Relaxed crystal structures

BaSbS2F (Pmn21), relaxed in r2SCAN+rVV10:
{"group": "Pmn2_1", "cell": {"a": 4.062, "b": 13.981, "c": 4.361}, "sites": [["Ba", "2a", 0, 0.1124, 0], ["F", "2a", 0, 0.0032, 0.5015], ["Sb", "2a", 0, 0.6335, 0.0663], ["S", "2a", 0, 0.3743, 0.9372], ["S", "2a", 0, 0.8019, 0.0016]]}

BaSbS2F (P21), relaxed in r2SCAN+rVV10:
{"group": "P2_1", "cell": {"a": 6.189, "b": 6.031, "c": 13.718, "beta": 94.72}, "sites": [["Ba", "2a", 0.0239, 0.4999, 0.1114], ["Ba", "2a", 0.5167, 0, 0.1109], ["F", "2a", 0.2491, 0.2514, -0.0014], ["F", "2a", 0.2495, 0.7513, -0.0014], ["Sb", "2a", 0.1076, 0.0431, 0.3662], ["Sb", "2a", 0.5292, 0.5429, 0.3658], ["S", "2a", 0.0286, 0.0004, 0.1952], ["S", "2a", 0.5419, 0.5007, 0.1943], ["S", "2a", 0.1367, 0.4621, 0.3723], ["S", "2a", 0.5037, 0.9629, 0.3712]]}

BaSb2S4 (P21), relaxed in r2SCAN+rVV10:
{"group": "P2_1", "cell": {"a": 5.89, "b": 5.769, "c": 11.731, "beta": 100.36}, "sites": [["Ba", "2a", 0.7517, 0.5, -0.0006], ["Sb", "2a", 0.8965, 0.0257, 0.3379], ["Sb", "2a", 0.3453, 0.5257, 0.3367], ["S", "2a", 0.7963, 0.0019, 0.1303], ["S", "2a", 0.2975, 0.5017, 0.1297], ["S", "2a", 0.9346, 0.46, 0.3527], ["S", "2a", 0.3172, 0.9592, 0.3527]]}

BaSnS2 (Pmn21), relaxed in r2SCAN+rVV10:
{"group": "Pmn2_1", "cell": {"a": 4.238, "b": 11.809, "c": 4.549}, "sites": [["Ba", "2a", 0, 0.1425, 0], ["Sn", "2a", 0, 0.6287, -0.1312], ["S", "2a", 0, 0.3953, 0.718], ["S", "2a", 0, 0.8748, 0.0086]]}

BaSbS2F (Pc), relaxed in r2SCAN+rVV10:
{"group": "Pc", "cell": {"a": 9.454, "b": 13.916, "c": 6.117, "beta": 107.5}, "sites": [["Ba", "2a", 0, 0.1086, 0.5], ["Ba", "2a", 0.3334, 0.1117, 0.175], ["Ba", "2a", 0.6639, 0.1105, 0.8427], ["F", "2a", 0.1692, -0.001, 0.3392], ["F", "2a", 0.4989, 0.0024, 0.5102], ["F", "2a", 0.8317, 0.0003, 0.6704], ["Sb", "2a", 0.0201, 0.3586, 0.0124], ["Sb", "2a", 0.3515, 0.3656, 0.7575], ["Sb", "2a", 0.7023, 0.3642, 0.327], ["S", "2a", -0.0031, 0.1889, -0.0071], ["S", "2a", 0.3317, 0.1977, 0.68], ["S", "2a", 0.6708, 0.1952, 0.348], ["S", "2a", 0.9815, 0.3754, 0.3992], ["S", "2a", 0.3023, 0.3641, 0.1424], ["S", "2a", 0.6317, 0.3751, 0.9014]]}

BaTeS3 (R3c), relaxed in r2SCAN:
{"group": "R3c", "cell": {"a": 7.133, "c": 20.914}, "sites": [["Ba", "6a", 0, 0, 0], ["Te", "6a", 0, 0, 0.2384], ["S", "18b", 0.4416, 1.0041, 0.9546]]}

BaSeS3 (R3m), relaxed in r2SCAN:
{"group": "R3m", "cell": {"a": 6.845, "c": 10.027}, "sites": [["Ba", "3a", 0, 0, 0], ["Se", "3a", 0, 0, 0.489], ["S", "9b", 0.1677, 0.8323, 0.398]]}

BaSrTe2S6 (R3), relaxed in r2SCAN:
{"group": "R3", "cell": {"a": 7.052, "c": 21.194}, "sites": [["Ba", "3a", 0, 0, 0], ["Sr", "3a", 0, 0, 0.508], ["Te", "3a", 0, 0, 0.2321], ["Te", "3a", 0, 0, 0.7368], ["S", "9b", 0.4333, 0.0062, 0.9478], ["S", "9b", 1.0008, 0.6007, 0.4506]]}

BaCaTe2S6 (R3), relaxed in r2SCAN:
{"group": "R3", "cell": {"a": 6.957, "c": 21.104}, "sites": [["Ba", "3a", 0, 0, 0], ["Ca", "3a", 0, 0, 0.5133], ["Te", "3a", 0, 0, 0.2262], ["Te", "3a", 0, 0, 0.737], ["S", "9b", 0.4308, 0.0094, 0.9429], ["S", "9b", 0.006, 0.6318, 0.4495]]}

BaHfSb2S6 (R3), relaxed in r2SCAN:
{"group": "R3", "cell": {"a": 6.854, "c": 20.297}, "sites": [["Ba", "3a", 0, 0, 0], ["Hf", "3a", 0, 0, 0.5201], ["Sb", "3a", 0, 0, 0.1998], ["Sb", "3a", 0, 0, 0.7314], ["S", "9b", 0.4117, 0.014, 0.9285], ["S", "9b", 0.0158, 0.6978, 0.4457]]}

BaCaTe2S6 (R3), relaxed in r2SCAN+rVV10:
{"group": "R3", "cell": {"a": 6.94, "c": 20.573}, "sites": [["Ba", "3a", 0, 0, 0], ["Ca", "3a", 0, 0, 0.5149], ["Te", "3a", 0, 0, 0.2289], ["Te", "3a", 0, 0, 0.7387], ["S", "9b", 0.4356, 0.0105, 0.9474], ["S", "9b", 0.0043, 0.6279, 0.4533]]}
